Relaxed structures: P4/nmm Ta2Se(001) on P63mc ZnO(10-10)

3 cells of Ta2Se(001) on 2 of ZnO(10-10), with [100] along [1-210]; the film is strained by +3.0% and −4.0% in the plane and +1.0% along its normal. The learned potential PET-MAD placed the film on the substrate, for up to three pairs of terminations. DFT then relaxed up to 6 Å on each side of the interface, with the rest of the substrate held and the rest of the film rigid, and the same atoms of each slab alone.

The interface (32 O, 12 Se, 24 Ta and 32 Zn atoms), relaxed in r2SCAN+rVV10:
100
Lattice="3.232 0 0 0 10.4037 0 0 0 53.76" pbc="T T F"
O 1.613 3.217 6.835
O 1.613 8.418 6.835
Zn 1.609 5.027 7.159
Zn 1.609 10.229 7.159
Zn 3.229 2.608 7.637
Zn 3.229 7.809 7.637
O 3.225 0.644 7.764
O 3.225 5.846 7.764
O 3.231 3.235 9.593
O 3.231 8.436 9.593
Zn 3.231 5.194 9.666
Zn 3.231 10.396 9.666
O 1.615 0.644 10.543
Zn 1.615 2.624 10.511
O 1.615 5.846 10.543
Zn 1.615 7.826 10.511
Zn 1.616 0.002 12.397
O 1.616 3.228 12.397
Zn 1.616 5.204 12.397
O 1.616 8.43 12.397
O 0 0.627 13.33
Zn 0 2.603 13.33
O 0 5.829 13.33
Zn 0 7.805 13.33
Zn 0 0.002 15.196
O 0 3.228 15.196
Zn 0 5.204 15.196
O 0 8.43 15.196
O 1.616 0.627 16.129
Zn 1.616 2.603 16.129
O 1.616 5.829 16.129
Zn 1.616 7.805 16.129
Zn 1.616 0.002 17.995
O 1.616 3.228 17.995
Zn 1.616 5.204 17.995
O 1.616 8.43 17.995
O 0 0.627 18.928
Zn 0 2.603 18.928
O 0 5.829 18.928
Zn 0 7.805 18.928
Zn 0 0.002 20.794
O 0 3.228 20.794
Zn 0 5.204 20.794
O 0 8.43 20.794
O 1.616 0.627 21.727
Zn 1.616 2.603 21.727
O 1.616 5.829 21.727
Zn 1.616 7.805 21.727
Zn 1.617 0.002 23.594
O 1.616 3.236 23.582
Zn 1.617 5.214 23.599
O 1.617 8.429 23.596
O 0.001 0.611 24.509
Zn 0 2.571 24.455
O 0.001 5.834 24.511
Zn 0.001 7.793 24.491
O 3.231 3.225 26.335
Zn 0.003 0.005 26.433
Zn 0.004 5.19 26.42
O 0.002 8.424 26.406
Zn 1.615 2.486 27.061
Zn 1.618 7.63 27.089
O 1.619 0.636 27.246
O 1.62 5.768 27.263
Se 0.024 3.259 29.701
Se 0.023 6.77 29.734
Se 0.023 10.17 29.728
Ta 1.64 1.505 30.932
Ta 1.64 5.013 30.937
Ta 1.639 8.478 30.948
Ta 0.024 3.265 32.562
Ta 0.024 6.728 32.581
Ta 0.024 10.205 32.583
Ta 1.64 1.53 34.111
Ta 1.64 4.998 34.111
Ta 1.64 8.466 34.111
Ta 0.024 3.264 35.745
Ta 0.024 6.732 35.745
Ta 0.024 10.2 35.745
Se 1.641 1.531 36.974
Se 1.641 4.999 36.974
Se 1.641 8.467 36.974
Se 0.025 3.265 39.789
Se 0.025 6.733 39.789
Se 0.025 10.201 39.789
Ta 1.64 1.53 41.018
Ta 1.64 4.998 41.018
Ta 1.64 8.466 41.018
Ta 0.024 3.265 42.652
Ta 0.024 6.733 42.652
Ta 0.024 10.2 42.652
Ta 1.641 1.532 44.184
Ta 1.641 4.999 44.184
Ta 1.641 8.467 44.184
Ta 0.02 3.26 45.796
Ta 0.02 6.728 45.796
Ta 0.02 10.196 45.796
Se 1.638 1.532 47.016
Se 1.638 5 47.016
Se 1.638 8.468 47.016

The strained slab of P4/nmm Ta2Se(001) alone (12 Se and 24 Ta atoms), relaxed in r2SCAN+rVV10:
36
Lattice="3.232 0 0 0 10.4037 0 0 0 30.72" pbc="T T F"
Se 0.028 3.263 6.696
Se 0.028 6.731 6.696
Se 0.028 10.199 6.696
Ta 1.644 1.529 7.926
Ta 1.644 4.997 7.926
Ta 1.644 8.464 7.926
Ta 0.028 3.263 9.553
Ta 0.028 6.73 9.553
Ta 0.028 10.198 9.553
Ta 1.645 1.529 11.09
Ta 1.645 4.997 11.09
Ta 1.645 8.464 11.09
Ta 0.028 3.262 12.725
Ta 0.028 6.73 12.725
Ta 0.028 10.198 12.725
Se 1.646 1.529 13.954
Se 1.646 4.997 13.954
Se 1.646 8.465 13.954
Se 0.029 3.263 16.768
Se 0.029 6.731 16.768
Se 0.029 10.199 16.768
Ta 1.644 1.528 17.997
Ta 1.644 4.996 17.997
Ta 1.644 8.464 17.997
Ta 0.029 3.263 19.631
Ta 0.029 6.731 19.631
Ta 0.029 10.198 19.631
Ta 1.645 1.53 21.163
Ta 1.645 4.997 21.163
Ta 1.645 8.465 21.163
Ta 0.025 3.259 22.775
Ta 0.025 6.727 22.775
Ta 0.025 10.194 22.775
Se 1.642 1.53 23.995
Se 1.642 4.998 23.995
Se 1.642 8.466 23.995
